Relaxed structures: Fm-3m MgS(100) on R-3m NaInSe2(10-14)

5 cells of MgS(100) on 2 of NaInSe2(10-14), with [031] along [1-210]; the film is strained by +1.2% and −2.8% in the plane and +0.7% along its normal. The learned potential PET-MAD placed the film on the substrate, for up to three pairs of terminations. DFT then relaxed up to 6 Å on each side of the interface, with the rest of the substrate held and the rest of the film rigid, and the same atoms of each slab alone.

The interface (16 In, 35 Mg, 16 Na, 35 S and 32 Se atoms), relaxed in r2SCAN+rVV10:
134
Lattice="7.959 0 0 0 8.2879 0 0 0 53.76" pbc="T T F"
Se 0.006 5.413 7.23
Se 3.986 5.413 7.23
Na 1.995 3.137 7.443
Na 5.975 3.137 7.443
Se 3.978 0.827 7.558
Se 7.958 0.827 7.558
In 1.994 7.156 7.727
In 5.974 7.156 7.727
In 0 0.967 10.321
In 3.98 0.967 10.321
Na 0 5.081 10.262
Na 3.98 5.081 10.262
Se 1.99 2.865 10.427
Se 5.97 2.865 10.427
Se 1.989 7.309 10.377
Se 5.969 7.309 10.377
Se 0 0.954 13.109
Se 3.98 0.954 13.109
In 1.99 2.878 13.207
In 5.969 2.878 13.207
Na 1.99 7.022 13.207
Na 5.969 7.022 13.207
Se 0 4.801 13.306
Se 3.98 4.801 13.306
Se 1.99 2.865 15.977
Se 5.969 2.865 15.977
Na 0 0.645 16.076
Na 3.98 0.645 16.076
In 0 4.789 16.076
In 3.98 4.789 16.076
Se 1.99 6.712 16.174
Se 5.969 6.712 16.174
Se 0 4.776 18.845
Se 3.98 4.776 18.845
Na 1.99 2.556 18.944
Na 5.969 2.556 18.944
In 1.99 6.699 18.944
In 5.969 6.699 18.944
Se 0 0.335 19.043
Se 3.98 0.335 19.043
Se 1.99 6.687 21.713
Se 5.969 6.687 21.713
In 0 0.322 21.812
In 3.98 0.322 21.812
Na 0 4.466 21.812
Na 3.98 4.466 21.812
Se 1.99 2.246 21.911
Se 5.969 2.246 21.911
Se 0.013 0.324 24.608
Se 3.973 0.331 24.597
Se 3.976 4.214 24.645
In 1.981 2.25 24.669
In 5.985 2.224 24.684
Se 7.953 4.203 24.666
Na 1.974 6.423 24.743
Na 5.979 6.412 24.757
In 0.018 4.247 27.348
In 3.952 4.266 27.276
Se 5.962 2.259 27.379
Se 1.996 2.376 27.439
Na 3.87 0.048 27.59
Se 1.935 6.123 27.723
Na 7.837 8.281 27.794
Se 5.941 5.887 27.911
S 0.67 4.322 30.715
S 7.101 7.774 30.71
S 2.317 1.03 30.772
S 5.443 2.726 30.823
Mg 6.236 5.237 30.754
Mg 1.526 6.807 30.784
S 3.884 6.042 30.882
Mg 7.857 1.911 30.998
Mg 3.068 3.527 30.993
Mg 4.699 0.247 31.06
Mg 2.288 1.028 33.412
Mg 5.472 2.758 33.419
Mg 0.678 4.389 33.418
S 6.279 5.225 33.418
Mg 3.881 6.028 33.434
S 1.485 6.852 33.424
Mg 7.087 7.684 33.42
S 4.698 0.24 33.509
S 7.865 1.89 33.481
S 3.058 3.536 33.482
Mg 4.677 0.233 36.062
S 2.29 1.062 36.062
Mg 7.861 1.89 36.062
S 5.473 2.719 36.062
Mg 3.086 3.548 36.062
S 0.698 4.377 36.062
Mg 6.269 5.205 36.062
S 3.881 6.034 36.062
Mg 1.494 6.863 36.062
S 7.065 7.692 36.062
S 4.677 0.233 38.671
Mg 2.29 1.062 38.671
S 7.861 1.89 38.671
Mg 5.473 2.719 38.671
S 3.086 3.548 38.671
Mg 0.698 4.377 38.671
S 6.269 5.205 38.671
Mg 3.881 6.034 38.671
S 1.494 6.863 38.671
Mg 7.065 7.692 38.671
Mg 4.677 0.233 41.28
S 2.29 1.062 41.28
Mg 7.861 1.89 41.28
S 5.473 2.719 41.28
Mg 3.086 3.548 41.28
S 0.698 4.377 41.28
Mg 6.269 5.205 41.28
S 3.881 6.034 41.28
Mg 1.494 6.863 41.28
S 7.065 7.692 41.28
S 4.677 0.229 43.856
Mg 2.289 1.061 43.938
S 7.86 1.887 43.856
Mg 5.473 2.718 43.938
S 3.085 3.544 43.856
Mg 0.698 4.376 43.938
S 6.268 5.202 43.856
Mg 3.881 6.034 43.938
S 1.493 6.859 43.856
Mg 7.065 7.691 43.938
Mg 4.675 0.231 46.373
Mg 7.859 1.889 46.373
Mg 3.084 3.547 46.373
Mg 6.267 5.204 46.373
Mg 1.492 6.862 46.373
S 2.289 1.058 46.561
S 5.472 2.715 46.561
S 0.697 4.373 46.561
S 3.881 6.03 46.561
S 7.064 7.688 46.561

The strained slab of Fm-3m MgS(100) alone (35 Mg and 35 S atoms), relaxed in r2SCAN+rVV10:
70
Lattice="7.959 0 0 0 8.2879 0 0 0 28.8" pbc="T T F"
S 2.289 1.062 6.499
S 5.472 2.72 6.499
S 0.697 4.377 6.499
S 3.881 6.035 6.499
S 7.064 7.692 6.499
Mg 4.676 0.233 6.69
Mg 7.86 1.891 6.69
Mg 3.084 3.548 6.69
Mg 6.268 5.206 6.69
Mg 1.493 6.864 6.69
Mg 2.289 1.063 9.136
Mg 5.473 2.72 9.136
Mg 0.697 4.378 9.136
Mg 3.881 6.035 9.136
Mg 7.064 7.693 9.136
S 4.677 0.234 9.202
S 7.86 1.891 9.202
S 3.085 3.549 9.202
S 6.268 5.207 9.202
S 1.493 6.864 9.202
Mg 4.677 0.235 11.792
S 2.289 1.064 11.792
Mg 7.861 1.893 11.792
S 5.473 2.722 11.792
Mg 3.085 3.55 11.792
S 0.698 4.379 11.792
Mg 6.269 5.208 11.792
S 3.881 6.037 11.792
Mg 1.494 6.866 11.792
S 7.065 7.694 11.792
S 4.677 0.235 14.401
Mg 2.289 1.064 14.401
S 7.861 1.893 14.401
Mg 5.473 2.722 14.401
S 3.085 3.55 14.401
Mg 0.698 4.379 14.401
S 6.269 5.208 14.401
Mg 3.881 6.037 14.401
S 1.494 6.866 14.401
Mg 7.065 7.694 14.401
Mg 4.677 0.235 17.009
S 2.289 1.064 17.009
Mg 7.861 1.893 17.009
S 5.473 2.722 17.009
Mg 3.085 3.55 17.009
S 0.698 4.379 17.009
Mg 6.269 5.208 17.009
S 3.881 6.037 17.009
Mg 1.494 6.866 17.009
S 7.065 7.694 17.009
S 4.676 0.232 19.586
S 7.86 1.889 19.586
S 3.085 3.547 19.586
S 6.268 5.204 19.586
S 1.493 6.862 19.586
Mg 2.289 1.063 19.668
Mg 5.473 2.721 19.668
Mg 0.697 4.378 19.668
Mg 3.881 6.036 19.668
Mg 7.065 7.694 19.668
Mg 4.675 0.234 22.102
Mg 7.859 1.892 22.102
Mg 3.083 3.549 22.102
Mg 6.267 5.207 22.102
Mg 1.492 6.864 22.102
S 2.289 1.06 22.291
S 5.472 2.718 22.291
S 0.697 4.375 22.291
S 3.88 6.033 22.291
S 7.064 7.691 22.291
